Relaxed structures from a DFT study of the aqueous cleavage of the Si-O bond of SiH(OH)2-OSiH3 (a cluster model of hydrogen silsesquioxane) by water; 3 further explicit waters

They can include metastable forms and fragments. Learned potentials proposed many of the starting structures.

The reactants' complex (14 H, 7 O and 2 Si atoms, singlet), relaxed in B3LYP-D4 in a continuum of water:
23
pbc="F F F"
O -0.592 1.648 0.775
Si -1.813 0.546 0.763
O -2.155 0.061 -0.757
O -1.331 -0.685 1.719
Si -0.728 -2.203 1.917
O 1.802 -1.198 -0.79
O 0 0.017 -2.377
O 0.039 2.661 -1.616
O 1.933 0.611 1.256
H -0.373 2.121 -0.079
H -3.045 1.1 1.343
H -1.411 -0.025 -1.411
H -1.572 -2.917 2.904
H 0.661 -2.12 2.425
H -0.745 -2.933 0.627
H 1.032 1.006 1.187
H 2.69 -1.295 -1.166
H 0.707 -0.466 -1.867
H -0.017 -0.374 -3.264
H 0.926 3.05 -1.641
H 1.909 -0.572 -0.028
H 0.127 1.778 -2.047
H 1.957 0.188 2.128

The products' complex (14 H, 7 O and 2 Si atoms, singlet), relaxed in B3LYP-D4 in a continuum of water:
23
pbc="F F F"
O 0.444 -0.698 2.66
Si 1.307 -1.419 1.461
O 2.281 -0.343 0.701
O -0.478 -0.67 -1.691
Si 0.507 -0.381 -2.992
O -1.388 1.331 -0.188
O 0.309 -2.19 0.41
O -2.136 0.081 2.128
O 1.257 2.074 0.088
H -0.492 -0.436 2.49
H 2.18 -2.429 2.081
H 1.919 0.554 0.464
H -0.281 0.101 -4.156
H 1.541 0.632 -2.666
H 1.148 -1.674 -3.322
H -2.078 1.928 -0.517
H -1.738 0.936 0.648
H 0.003 -1.688 -0.387
H -0.875 0.102 -1.198
H -2.747 -0.662 1.988
H -2.548 0.622 2.821
H 0.293 1.9 -0.027
H 1.57 2.329 -0.794

An intermediate (14 H, 7 O and 2 Si atoms, singlet), relaxed in B3LYP-D4 in a continuum of water:
23
pbc="F F F"
O 2.43 1.247 1.508
Si 1.04 0.994 0.453
O 0.097 0.553 1.793
O -0.444 0.76 -0.591
Si -1.074 1.9 -1.599
O 1.789 -0.261 -0.418
O -1.51 -1.512 -0.526
O -1.658 -1.478 2.033
O 0.719 -2.646 -1.089
H 3.076 1.869 1.146
H 1.12 2.39 -0.073
H 0.604 0.617 2.616
H -0.098 2.319 -2.638
H -1.511 3.111 -0.857
H -2.253 1.293 -2.265
H 2.68 -0.432 -0.078
H 0.85 -2.822 -2.034
H -1.107 -0.543 -0.585
H -1.672 -1.629 0.477
H -1.047 -0.692 2.032
H -2.504 -1.153 2.381
H -0.713 -2.101 -0.778
H 1.187 -1.786 -0.907
